Relaxed structures from a DFT study of an adlayer of Cp on Si-terminated TiSi(210) (axes b < c < a)

They can include metastable forms and reference structures, such as a clean host or a free molecule. Learned potentials proposed many of the starting structures, and made any amorphous part.

A slab (C20H20Si64Ti64), relaxed in rev-vdW-DF2 with the first 72 atoms held:
168
Lattice="13.9654 0 0 -0.3216 13.9617 0 0 0 27.5" pbc="T T F"
Si 6.966 1.031 6
Si 13.211 1.752 6
Si 3.394 4.522 6
Si 9.639 5.242 6
Si -0.178 8.012 6
Si 6.067 8.733 6
Si 10.216 11.503 6
Si 2.496 12.223 6
Ti 4.547 0.161 6.142
Ti 8.825 2.804 6.142
Ti 0.975 3.652 6.142
Ti 5.253 6.295 6.142
Ti 11.369 7.142 6.142
Ti 1.682 9.785 6.142
Ti 7.797 10.633 6.142
Ti 12.075 13.275 6.142
Ti 1.365 0.478 6.636
Ti 5.644 3.121 6.636
Ti 11.759 3.969 6.636
Ti 2.072 6.612 6.636
Ti 8.187 7.459 6.636
Ti 12.466 10.102 6.636
Ti 4.616 10.95 6.636
Ti 8.894 13.593 6.636
Si 10.945 1.531 6.778
Si 3.225 2.251 6.778
Si 7.373 5.021 6.778
Si 13.618 5.742 6.778
Si 3.802 8.511 6.778
Si 10.047 9.232 6.778
Si 0.23 12.002 6.778
Si 6.475 12.723 6.778
Si 1.505 2.589 8.426
Si 7.75 3.309 8.426
Si 11.899 6.079 8.426
Si 4.179 6.8 8.426
Si 8.327 9.57 8.426
Si 0.607 10.29 8.426
Si 4.755 13.06 8.426
Si 11.001 13.781 8.426
Ti 6.936 0.871 8.568
Ti 13.052 1.719 8.568
Ti 3.365 4.362 8.568
Ti 9.48 5.209 8.568
Ti 13.758 7.852 8.568
Ti 5.908 8.7 8.568
Ti 10.186 11.343 8.568
Ti 2.336 12.19 8.568
Ti 3.755 1.188 9.062
Ti 9.87 2.036 9.062
Ti 0.183 4.679 9.062
Ti 6.298 5.526 9.062
Ti 10.577 8.169 9.062
Ti 2.727 9.017 9.062
Ti 7.005 11.66 9.062
Ti 13.12 12.507 9.062
Si 1.336 0.318 9.204
Si 5.484 3.088 9.204
Si 11.73 3.809 9.204
Si 1.913 6.579 9.204
Si 8.158 7.299 9.204
Si 12.306 10.069 9.204
Si 4.586 10.79 9.204
Si 8.735 13.559 9.204
Si 13.582 0.656 10.852
Si 5.862 1.377 10.852
Si 10.01 4.146 10.852
Si 2.29 4.867 10.852
Si 6.438 7.637 10.852
Si 12.683 8.357 10.852
Si 2.866 11.127 10.852
Si 9.112 11.848 10.852
Ti 7.587 3.274 11.007
Ti 11.867 5.915 11.007
Ti 0.443 10.254 11.007
Ti 4.723 12.896 11.007
Ti 1.454 2.442 11.056
Ti 4.033 6.745 11.056
Ti 8.276 9.423 11.056
Ti 10.855 13.726 11.056
Ti 7.984 0.135 11.463
Ti 12.267 2.756 11.482
Ti 4.42 3.601 11.482
Ti 8.72 6.239 11.463
Ti 0.84 7.116 11.463
Ti 5.123 9.737 11.482
Ti 11.242 10.582 11.482
Ti 1.576 13.22 11.463
Si 3.631 1.124 11.611
Si 9.808 1.91 11.611
Si 10.453 8.105 11.611
Si 2.665 8.891 11.611
Si 0.029 4.676 11.759
Si 6.299 5.372 11.76
Si 6.851 11.656 11.759
Si 13.121 12.353 11.76
Ti 13.569 0.569 13.351
Ti 5.715 1.366 13.35
Ti 10.004 4 13.35
Ti 2.203 4.852 13.351
Ti 6.425 7.549 13.351
Ti 12.537 8.347 13.35
Ti 2.86 10.98 13.35
Ti 9.025 11.833 13.351
Si 8.157 2.212 13.479
Si 10.792 6.46 13.479
Si 1.013 9.193 13.479
Si 3.648 13.441 13.479
Si 0.376 3.034 13.56
Si 4.65 5.681 13.56
Si 7.198 10.015 13.56
Si 11.472 12.662 13.56
Ti 10.396 0.785 13.732
Ti 2.492 1.686 13.732
Ti 3.253 7.766 13.732
Ti 9.314 8.667 13.732
Si 12.058 2.624 14.091
Si 4.293 3.389 14.091
Si 8.504 6.235 14.059
Si 0.841 6.9 14.059
Si 4.915 9.605 14.091
Si 11.115 10.37 14.091
Si 1.36 13.216 14.059
Si 7.663 13.881 14.059
Ti 6.838 4.252 14.456
Ti 12.861 5.189 14.454
Ti 13.66 11.232 14.456
Ti 5.718 12.17 14.454
H 5.947 2.058 16.442
H 8.594 2.624 16.444
H 10.688 4.245 16.439
H 11.192 6.906 16.44
H 12.768 9.039 16.441
H 1.45 9.605 16.444
H 3.545 11.226 16.439
H 4.049 13.887 16.44
C 6.396 3.046 16.465
C 7.782 3.347 16.479
C 12.911 4.03 16.544
C 5.679 4.275 16.545
C 11.666 4.718 16.462
C 11.934 6.111 16.476
C 13.218 10.027 16.465
C 0.638 10.328 16.479
C 5.768 11.011 16.544
C 12.501 11.256 16.545
C 4.522 11.699 16.462
C 4.79 13.092 16.476
H 13.047 2.955 16.619
H 4.601 4.386 16.619
C 7.92 4.756 16.568
C -0.021 4.998 16.594
C 6.622 5.331 16.595
C 13.34 6.282 16.566
H 5.904 9.936 16.619
H 11.423 11.367 16.619
C 0.777 11.737 16.568
C 6.801 11.979 16.594
C 13.444 12.312 16.595
C 6.196 13.263 16.566
H 7.047 0.245 16.656
H 1.045 4.795 16.659
H 8.851 5.307 16.658
H 6.394 6.392 16.658
H -0.097 7.226 16.656
H 7.867 11.775 16.659
H 1.707 12.288 16.658
H 13.216 13.373 16.658

A slab (C20H20Si64Ti64), relaxed in rev-vdW-DF2 with the first 72 atoms held:
168
Lattice="13.9654 0 0 -0.3216 13.9617 0 0 0 27.5" pbc="T T F"
Si 6.966 1.031 6
Si 13.211 1.752 6
Si 3.394 4.522 6
Si 9.639 5.242 6
Si -0.178 8.012 6
Si 6.067 8.733 6
Si 10.216 11.503 6
Si 2.496 12.223 6
Ti 4.547 0.161 6.142
Ti 8.825 2.804 6.142
Ti 0.975 3.652 6.142
Ti 5.253 6.295 6.142
Ti 11.369 7.142 6.142
Ti 1.682 9.785 6.142
Ti 7.797 10.633 6.142
Ti 12.075 13.275 6.142
Ti 1.365 0.478 6.636
Ti 5.644 3.121 6.636
Ti 11.759 3.969 6.636
Ti 2.072 6.612 6.636
Ti 8.187 7.459 6.636
Ti 12.466 10.102 6.636
Ti 4.616 10.95 6.636
Ti 8.894 13.593 6.636
Si 10.945 1.531 6.778
Si 3.225 2.251 6.778
Si 7.373 5.021 6.778
Si 13.618 5.742 6.778
Si 3.802 8.511 6.778
Si 10.047 9.232 6.778
Si 0.23 12.002 6.778
Si 6.475 12.723 6.778
Si 1.505 2.589 8.426
Si 7.75 3.309 8.426
Si 11.899 6.079 8.426
Si 4.179 6.8 8.426
Si 8.327 9.57 8.426
Si 0.607 10.29 8.426
Si 4.755 13.06 8.426
Si 11.001 13.781 8.426
Ti 6.936 0.871 8.568
Ti 13.052 1.719 8.568
Ti 3.365 4.362 8.568
Ti 9.48 5.209 8.568
Ti 13.758 7.852 8.568
Ti 5.908 8.7 8.568
Ti 10.186 11.343 8.568
Ti 2.336 12.19 8.568
Ti 3.755 1.188 9.062
Ti 9.87 2.036 9.062
Ti 0.183 4.679 9.062
Ti 6.298 5.526 9.062
Ti 10.577 8.169 9.062
Ti 2.727 9.017 9.062
Ti 7.005 11.66 9.062
Ti 13.12 12.507 9.062
Si 1.336 0.318 9.204
Si 5.484 3.088 9.204
Si 11.73 3.809 9.204
Si 1.913 6.579 9.204
Si 8.158 7.299 9.204
Si 12.306 10.069 9.204
Si 4.586 10.79 9.204
Si 8.735 13.559 9.204
Si 13.582 0.656 10.852
Si 5.862 1.377 10.852
Si 10.01 4.146 10.852
Si 2.29 4.867 10.852
Si 6.438 7.637 10.852
Si 12.683 8.357 10.852
Si 2.866 11.127 10.852
Si 9.112 11.848 10.852
Ti 1.469 2.417 11.013
Ti 7.585 3.27 10.998
Ti 11.87 5.915 11.036
Ti 8.265 9.431 11.049
Ti 0.442 10.244 11.011
Ti 4.03 6.745 11.057
Ti 4.687 12.928 11.05
Ti 10.866 13.718 11.066
Ti 4.45 3.643 11.415
Ti 1.6 13.254 11.446
Ti 7.987 0.134 11.454
Ti 12.258 2.742 11.498
Ti 8.717 6.244 11.451
Ti 0.829 7.08 11.502
Ti 5.117 9.735 11.484
Ti 11.245 10.591 11.477
Si 9.821 1.902 11.604
Si 0.054 4.609 11.61
Si 10.445 8.115 11.605
Si 2.657 8.878 11.616
Si 3.611 1.201 11.8
Si 6.304 5.381 11.755
Si 6.832 11.667 11.756
Si 13.136 12.351 11.778
Ti 9.998 4.019 13.337
Ti 2.161 4.848 13.34
Ti 6.387 7.558 13.347
Ti 2.84 10.98 13.34
Ti 9.015 11.825 13.343
Ti 13.539 0.543 13.381
Ti 5.767 1.329 13.379
Si 8.19 2.184 13.424
Si 0.354 3 13.432
Ti 12.531 8.32 13.355
Si 10.749 6.49 13.535
Si 1.014 9.162 13.468
Si 7.176 10.015 13.546
Si 4.631 5.646 13.556
Si 11.466 12.639 13.598
Si 3.611 13.463 13.603
Ti 10.432 0.802 13.741
Ti 12.895 5.211 13.735
Ti 3.258 7.748 13.739
Ti 9.282 8.659 13.721
Si 4.239 3.307 13.921
Si 8.451 6.237 14.032
Si 1.292 13.039 13.996
Si 4.891 9.62 14.102
Si 11.081 10.354 14.088
Si 7.678 13.873 14.052
Si 12.051 2.725 14.16
Si 0.806 6.882 14.166
Ti 6.849 4.214 14.349
Ti 2.3 1.683 14.511
Ti 13.593 11.074 14.542
Ti 5.737 12.157 14.5
H 6.169 1.906 16.243
H 0.033 3.121 16.211
H 8.764 2.603 16.258
C 6.548 2.924 16.296
C 7.92 3.285 16.319
H 13.278 8.522 16.287
H 0.194 0.459 16.426
C 0.947 2.555 16.357
C 5.781 4.121 16.444
C 13.444 9.592 16.405
H 1.713 9.754 16.388
C 1.033 1.147 16.464
C 2.243 3.098 16.494
H 2.485 4.159 16.474
H 4.705 4.202 16.544
C 8.004 4.69 16.468
C 6.683 5.21 16.532
C 0.743 10.239 16.47
H 3.491 11.63 16.514
C 4.549 11.876 16.531
H 4.892 0.151 16.567
H 8.923 5.26 16.573
H 6.412 6.256 16.644
H 5.527 9.86 16.639
C 12.441 10.579 16.601
C 5.62 10.939 16.565
H 7.84 11.233 16.622
C 6.841 11.662 16.599
C 6.526 13.043 16.62
C 5.116 13.178 16.564
C 2.398 0.815 16.7
C 3.144 2.019 16.715
H 11.374 10.397 16.695
C 0.512 11.62 16.698
H 7.241 13.855 16.715
C 13.077 11.835 16.762
H 1.274 12.372 16.847
H 4.2 2.108 16.936
H 12.568 12.781 16.928
H 2.486 13.794 16.894

A slab (C20H20Si64Ti64), relaxed in rev-vdW-DF2 with the first 72 atoms held:
168
Lattice="13.9654 0 0 -0.3216 13.9617 0 0 0 27.5" pbc="T T F"
Si 6.966 1.031 6
Si 13.211 1.752 6
Si 3.394 4.522 6
Si 9.639 5.242 6
Si -0.178 8.012 6
Si 6.067 8.733 6
Si 10.216 11.503 6
Si 2.496 12.223 6
Ti 4.547 0.161 6.142
Ti 8.825 2.804 6.142
Ti 0.975 3.652 6.142
Ti 5.253 6.295 6.142
Ti 11.369 7.142 6.142
Ti 1.682 9.785 6.142
Ti 7.797 10.633 6.142
Ti 12.075 13.275 6.142
Ti 1.365 0.478 6.636
Ti 5.644 3.121 6.636
Ti 11.759 3.969 6.636
Ti 2.072 6.612 6.636
Ti 8.187 7.459 6.636
Ti 12.466 10.102 6.636
Ti 4.616 10.95 6.636
Ti 8.894 13.593 6.636
Si 10.945 1.531 6.778
Si 3.225 2.251 6.778
Si 7.373 5.021 6.778
Si 13.618 5.742 6.778
Si 3.802 8.511 6.778
Si 10.047 9.232 6.778
Si 0.23 12.002 6.778
Si 6.475 12.723 6.778
Si 1.505 2.589 8.426
Si 7.75 3.309 8.426
Si 11.899 6.079 8.426
Si 4.179 6.8 8.426
Si 8.327 9.57 8.426
Si 0.607 10.29 8.426
Si 4.755 13.06 8.426
Si 11.001 13.781 8.426
Ti 6.936 0.871 8.568
Ti 13.052 1.719 8.568
Ti 3.365 4.362 8.568
Ti 9.48 5.209 8.568
Ti 13.758 7.852 8.568
Ti 5.908 8.7 8.568
Ti 10.186 11.343 8.568
Ti 2.336 12.19 8.568
Ti 3.755 1.188 9.062
Ti 9.87 2.036 9.062
Ti 0.183 4.679 9.062
Ti 6.298 5.526 9.062
Ti 10.577 8.169 9.062
Ti 2.727 9.017 9.062
Ti 7.005 11.66 9.062
Ti 13.12 12.507 9.062
Si 1.336 0.318 9.204
Si 5.484 3.088 9.204
Si 11.73 3.809 9.204
Si 1.913 6.579 9.204
Si 8.158 7.299 9.204
Si 12.306 10.069 9.204
Si 4.586 10.79 9.204
Si 8.735 13.559 9.204
Si 13.582 0.656 10.852
Si 5.862 1.377 10.852
Si 10.01 4.146 10.852
Si 2.29 4.867 10.852
Si 6.438 7.637 10.852
Si 12.683 8.357 10.852
Si 2.866 11.127 10.852
Si 9.112 11.848 10.852
Ti 7.587 3.277 11.036
Ti 11.856 5.914 11.011
Ti 4.008 6.761 11.013
Ti 4.719 12.895 10.998
Ti 10.863 13.716 11.048
Ti 1.445 2.453 11.066
Ti 8.275 9.42 11.057
Ti 0.476 10.22 11.051
Ti 0.873 7.14 11.448
Ti 5.164 9.768 11.414
Ti 7.988 0.132 11.453
Ti 12.277 2.76 11.476
Ti 4.405 3.591 11.497
Ti 8.683 6.227 11.502
Ti 11.238 10.575 11.484
Ti 1.574 13.223 11.454
Si 3.621 1.136 11.603
Si 9.818 1.902 11.606
Si 6.232 5.395 11.609
Si 10.439 8.097 11.615
Si 0.026 4.691 11.779
Si 2.742 8.874 11.801
Si 6.858 11.662 11.756
Si 13.131 12.335 11.755
Ti 13.561 0.557 13.343
Ti 5.733 1.361 13.337
Ti 6.423 7.505 13.339
Ti 12.535 8.329 13.34
Ti 9.032 11.796 13.347
Ti 9.977 3.992 13.358
Ti 2.177 4.823 13.383
Si 4.617 5.656 13.427
Ti 2.822 11.032 13.38
Si 3.619 13.475 13.419
Si 8.187 2.167 13.536
Si 10.76 6.461 13.464
Si 11.47 12.64 13.544
Si 0.353 3.028 13.599
Si 1.035 9.157 13.606
Si 7.162 9.994 13.556
Ti 10.387 0.75 13.722
Ti 2.508 1.721 13.741
Ti 6.86 4.285 13.733
Ti 9.295 8.671 13.738
Si 4.832 9.542 13.919
Si 0.66 6.829 14.001
Si 7.66 13.826 14.037
Si 12.043 2.586 14.085
Si 11.127 10.346 14.101
Si 1.352 13.231 14.053
Si 4.394 3.384 14.16
Si 8.488 6.199 14.167
Ti 5.671 12.173 14.347
Ti 12.697 5.116 14.544
Ti 3.255 7.567 14.51
Ti 13.644 11.254 14.5
H 4.31 0.071 16.249
H 4.813 5.366 16.196
H 3.365 11.415 16.219
H 10.17 4.546 16.256
C 4.194 6.244 16.348
C 4.371 11.825 16.28
C 4.693 13.208 16.313
C 11.215 4.826 16.386
H 2.143 5.374 16.38
C 2.782 6.25 16.439
H 11.137 7.065 16.366
C 5.588 11.093 16.438
C 11.721 6.152 16.459
C 4.661 7.565 16.507
H 5.708 7.864 16.502
H 13.045 9.032 16.524
H 5.697 10.019 16.536
C 13.322 10.082 16.537
C 6.65 12.025 16.537
C 6.094 13.331 16.474
H 6.959 0.304 16.583
C 12.303 3.935 16.601
H 1.592 10.04 16.582
C 0.674 10.612 16.574
H 11.333 11.118 16.621
C 12.415 11.18 16.558
C 0.579 12.026 16.62
C 13.172 12.38 16.59
H 12.771 13.39 16.605
H 12.238 2.855 16.694
C 13.115 6.074 16.705
C 2.372 7.591 16.691
C 3.533 8.403 16.727
H 7.703 11.783 16.657
H 1.409 12.719 16.716
C 13.479 4.704 16.779
H 13.776 6.915 16.858
H 1.365 7.939 16.881
H 0.503 4.3 16.971
H 3.563 9.461 16.96

A slab (C25H25Si64Ti64), relaxed in rev-vdW-DF2 with the first 72 atoms held:
178
Lattice="13.9654 0 0 -0.3216 13.9617 0 0 0 27.5" pbc="T T F"
Si 6.966 1.031 6
Si 13.211 1.752 6
Si 3.394 4.522 6
Si 9.639 5.242 6
Si -0.178 8.012 6
Si 6.067 8.733 6
Si 10.216 11.503 6
Si 2.496 12.223 6
Ti 4.547 0.161 6.142
Ti 8.825 2.804 6.142
Ti 0.975 3.652 6.142
Ti 5.253 6.295 6.142
Ti 11.369 7.142 6.142
Ti 1.682 9.785 6.142
Ti 7.797 10.633 6.142
Ti 12.075 13.275 6.142
Ti 1.365 0.478 6.636
Ti 5.644 3.121 6.636
Ti 11.759 3.969 6.636
Ti 2.072 6.612 6.636
Ti 8.187 7.459 6.636
Ti 12.466 10.102 6.636
Ti 4.616 10.95 6.636
Ti 8.894 13.593 6.636
Si 10.945 1.531 6.778
Si 3.225 2.251 6.778
Si 7.373 5.021 6.778
Si 13.618 5.742 6.778
Si 3.802 8.511 6.778
Si 10.047 9.232 6.778
Si 0.23 12.002 6.778
Si 6.475 12.723 6.778
Si 1.505 2.589 8.426
Si 7.75 3.309 8.426
Si 11.899 6.079 8.426
Si 4.179 6.8 8.426
Si 8.327 9.57 8.426
Si 0.607 10.29 8.426
Si 4.755 13.06 8.426
Si 11.001 13.781 8.426
Ti 6.936 0.871 8.568
Ti 13.052 1.719 8.568
Ti 3.365 4.362 8.568
Ti 9.48 5.209 8.568
Ti 13.758 7.852 8.568
Ti 5.908 8.7 8.568
Ti 10.186 11.343 8.568
Ti 2.336 12.19 8.568
Ti 3.755 1.188 9.062
Ti 9.87 2.036 9.062
Ti 0.183 4.679 9.062
Ti 6.298 5.526 9.062
Ti 10.577 8.169 9.062
Ti 2.727 9.017 9.062
Ti 7.005 11.66 9.062
Ti 13.12 12.507 9.062
Si 1.336 0.318 9.204
Si 5.484 3.088 9.204
Si 11.73 3.809 9.204
Si 1.913 6.579 9.204
Si 8.158 7.299 9.204
Si 12.306 10.069 9.204
Si 4.586 10.79 9.204
Si 8.735 13.559 9.204
Si 13.582 0.656 10.852
Si 5.862 1.377 10.852
Si 10.01 4.146 10.852
Si 2.29 4.867 10.852
Si 6.438 7.637 10.852
Si 12.683 8.357 10.852
Si 2.866 11.127 10.852
Si 9.112 11.848 10.852
Ti 1.447 2.447 11.045
Ti 7.588 3.265 11.008
Ti 11.834 5.945 11.048
Ti 8.267 9.423 11.047
Ti 0.447 10.249 11.003
Ti 4.725 12.895 11.002
Ti 10.857 13.724 11.048
Ti 4.043 6.74 11.06
Ti 8.752 6.272 11.43
Ti 11.27 10.627 11.416
Ti 1.578 13.224 11.445
Ti 7.984 0.126 11.47
Ti 12.264 2.754 11.48
Ti 4.425 3.607 11.47
Ti 0.845 7.121 11.455
Ti 5.128 9.735 11.486
Si 3.627 1.134 11.595
Si 9.808 1.899 11.607
Si 2.675 8.886 11.606
Si 13.133 12.36 11.748
Si 0.012 4.687 11.752
Si 6.316 5.368 11.772
Si 10.43 8.179 11.793
Si 6.849 11.656 11.77
Ti 13.548 0.567 13.343
Ti 9.999 3.982 13.336
Ti 2.186 4.846 13.341
Ti 2.864 10.98 13.348
Ti 9.025 11.826 13.348
Ti 5.705 1.346 13.356
Ti 6.402 7.524 13.359
Ti 12.587 8.301 13.378
Si 3.619 13.444 13.417
Si 8.158 2.184 13.476
Si 0.357 3.023 13.525
Si 1.037 9.181 13.458
Si 7.201 10.001 13.532
Si 11.466 12.633 13.542
Si 4.641 5.657 13.581
Si 10.782 6.448 13.595
Ti 10.393 0.76 13.725
Ti 2.457 1.668 13.701
Ti 3.275 7.765 13.73
Si 8.436 6.019 13.946
Si 11.09 10.297 13.925
Si 1.342 13.218 14.034
Si 12.04 2.619 14.097
Si 4.245 3.367 14.064
Si 0.849 6.897 14.051
Si 4.926 9.619 14.111
Si 7.654 13.847 14.077
Ti 13.665 11.231 14.376
Ti 6.742 4.117 14.525
Ti 12.921 5.141 14.513
Ti 9.211 8.587 14.461
Ti 5.638 12.201 14.49
H 4.4 0.34 16.2
H 6.042 1.696 16.228
H 6.971 9.736 16.217
H 3.131 11.778 16.196
H 7.266 7.121 16.341
H 13.218 8.896 16.29
C 13.44 9.959 16.343
C 4.163 12.073 16.338
C 4.67 13.401 16.345
H 8.608 2.562 16.396
C 6.371 2.714 16.378
C 8.071 7.837 16.412
C 7.913 9.235 16.358
H 1.71 9.954 16.391
C 0.78 10.518 16.406
C 12.505 11.034 16.433
C 7.712 3.171 16.477
H 1.128 4.095 16.535
C 9.181 9.84 16.506
H 9.379 10.909 16.523
H 11.429 10.965 16.5
C 0.643 11.924 16.533
C 13.231 12.245 16.529
H 12.744 2.787 16.605
H 4.425 3.799 16.64
C 5.508 3.827 16.568
C 12.866 3.865 16.554
C 0.142 4.553 16.56
H 10.759 4.602 16.6
C 11.821 4.831 16.585
C -0.133 5.94 16.628
C 12.427 6.116 16.631
C 9.449 7.561 16.599
C 5.234 11.192 16.636
H 12.807 13.243 16.601
C 6.059 13.327 16.625
C 7.671 4.568 16.709
H 9.901 6.586 16.714
H 0.607 6.729 16.714
H 11.918 7.068 16.689
C 10.136 8.797 16.657
H 1.442 12.644 16.678
H 7.074 0.189 16.751
C 6.311 4.974 16.754
H 5.13 10.124 16.804
C 6.408 11.971 16.794
H 8.531 5.203 16.874
H 5.921 5.97 16.943
H 11.192 8.925 16.853
H 7.4 11.62 17.051

A slab (C25H25Si64Ti64), relaxed in rev-vdW-DF2 with the first 72 atoms held:
178
Lattice="13.9654 0 0 -0.3216 13.9617 0 0 0 27.5" pbc="T T F"
Si 6.966 1.031 6
Si 13.211 1.752 6
Si 3.394 4.522 6
Si 9.639 5.242 6
Si -0.178 8.012 6
Si 6.067 8.733 6
Si 10.216 11.503 6
Si 2.496 12.223 6
Ti 4.547 0.161 6.142
Ti 8.825 2.804 6.142
Ti 0.975 3.652 6.142
Ti 5.253 6.295 6.142
Ti 11.369 7.142 6.142
Ti 1.682 9.785 6.142
Ti 7.797 10.633 6.142
Ti 12.075 13.275 6.142
Ti 1.365 0.478 6.636
Ti 5.644 3.121 6.636
Ti 11.759 3.969 6.636
Ti 2.072 6.612 6.636
Ti 8.187 7.459 6.636
Ti 12.466 10.102 6.636
Ti 4.616 10.95 6.636
Ti 8.894 13.593 6.636
Si 10.945 1.531 6.778
Si 3.225 2.251 6.778
Si 7.373 5.021 6.778
Si 13.618 5.742 6.778
Si 3.802 8.511 6.778
Si 10.047 9.232 6.778
Si 0.23 12.002 6.778
Si 6.475 12.723 6.778
Si 1.505 2.589 8.426
Si 7.75 3.309 8.426
Si 11.899 6.079 8.426
Si 4.179 6.8 8.426
Si 8.327 9.57 8.426
Si 0.607 10.29 8.426
Si 4.755 13.06 8.426
Si 11.001 13.781 8.426
Ti 6.936 0.871 8.568
Ti 13.052 1.719 8.568
Ti 3.365 4.362 8.568
Ti 9.48 5.209 8.568
Ti 13.758 7.852 8.568
Ti 5.908 8.7 8.568
Ti 10.186 11.343 8.568
Ti 2.336 12.19 8.568
Ti 3.755 1.188 9.062
Ti 9.87 2.036 9.062
Ti 0.183 4.679 9.062
Ti 6.298 5.526 9.062
Ti 10.577 8.169 9.062
Ti 2.727 9.017 9.062
Ti 7.005 11.66 9.062
Ti 13.12 12.507 9.062
Si 1.336 0.318 9.204
Si 5.484 3.088 9.204
Si 11.73 3.809 9.204
Si 1.913 6.579 9.204
Si 8.158 7.299 9.204
Si 12.306 10.069 9.204
Si 4.586 10.79 9.204
Si 8.735 13.559 9.204
Si 13.582 0.656 10.852
Si 5.862 1.377 10.852
Si 10.01 4.146 10.852
Si 2.29 4.867 10.852
Si 6.438 7.637 10.852
Si 12.683 8.357 10.852
Si 2.866 11.127 10.852
Si 9.112 11.848 10.852
Ti 7.585 3.278 11
Ti 11.858 5.916 11.01
Ti 4.031 6.741 11.042
Ti 8.273 9.426 11.045
Ti 0.469 10.226 11.046
Ti 4.717 12.9 11.007
Ti 10.86 13.722 11.042
Ti 1.45 2.451 11.062
Ti 7.988 0.14 11.437
Ti 0.871 7.15 11.43
Ti 5.164 9.761 11.418
Ti 12.272 2.761 11.479
Ti 4.417 3.605 11.486
Ti 8.71 6.24 11.469
Ti 11.238 10.581 11.478
Ti 1.585 13.226 11.466
Si 3.629 1.132 11.614
Si 9.82 1.907 11.59
Si 10.441 8.104 11.606
Si 6.856 11.669 11.744
Si 0.025 4.694 11.775
Si 6.297 5.371 11.769
Si 2.73 8.876 11.784
Si 13.131 12.34 11.754
Ti 13.569 0.551 13.347
Ti 6.414 7.555 13.342
Ti 12.511 8.341 13.338
Ti 9.016 11.819 13.342
Ti 5.714 1.386 13.351
Si 8.165 2.191 13.406
Ti 9.986 3.99 13.351
Ti 2.174 4.839 13.364
Ti 2.812 11.03 13.376
Si 4.628 5.693 13.52
Si 10.756 6.462 13.485
Si 7.175 10.011 13.535
Si 11.454 12.647 13.52
Si 3.654 13.459 13.494
Si 0.352 3.031 13.591
Si 0.986 9.197 13.589
Ti 10.385 0.762 13.698
Ti 2.492 1.707 13.739
Ti 9.284 8.657 13.721
Si 0.618 6.831 13.939
Si 4.858 9.611 13.932
Si 7.669 13.877 14.016
Si 12.043 2.589 14.088
Si 4.294 3.415 14.108
Si 8.457 6.218 14.072
Si 11.095 10.354 14.09
Si 1.367 13.213 14.066
Ti 3.177 7.708 14.418
Ti 5.765 12.177 14.411
Ti 6.861 4.157 14.478
Ti 13.575 11.294 14.53
Ti 12.715 5.111 14.559
H 8.494 2.09 16.197
H 2.692 5.285 16.189
H 5.183 6.323 16.225
H 5.781 1.921 16.34
C 2.949 6.339 16.299
C 4.264 6.869 16.347
C 6.388 2.818 16.413
C 7.8 2.912 16.352
H 10.514 6.28 16.41
H 10.8 3.569 16.503
C 8.153 4.269 16.534
C 11.589 4.312 16.535
C 11.441 5.721 16.508
C 2.05 7.427 16.481
H 6.436 10.008 16.474
H 3.869 10.976 16.491
C 6.114 11.044 16.467
C 4.782 11.558 16.472
C 7.006 12.137 16.49
H 8.091 12.075 16.506
H 11.473 12.566 16.51
C 4.863 12.973 16.497
C 6.235 13.328 16.517
H 4.019 13.659 16.513
H 6.964 0.365 16.613
H 9.152 4.676 16.581
C 12.727 6.299 16.633
H 0.975 7.366 16.568
C 4.177 8.258 16.568
C 2.812 8.611 16.632
C 12.54 10.601 16.624
C 0.682 11.513 16.643
C 12.408 12.013 16.556
C -0.262 12.576 16.576
H -0.031 13.638 16.568
H 13.412 3.025 16.748
C 12.972 4.016 16.675
C 5.87 4.117 16.657
C 6.964 5.017 16.724
C 13.674 5.24 16.738
H 12.922 7.368 16.67
H 5.015 8.918 16.727
H 0.366 9.295 16.743
H 11.727 9.885 16.694
C -0.046 10.292 16.665
H 1.758 11.636 16.716
H 4.824 4.346 16.832
H 2.416 9.601 16.814
H 0.774 5.329 16.901
H 6.938 6.081 16.939
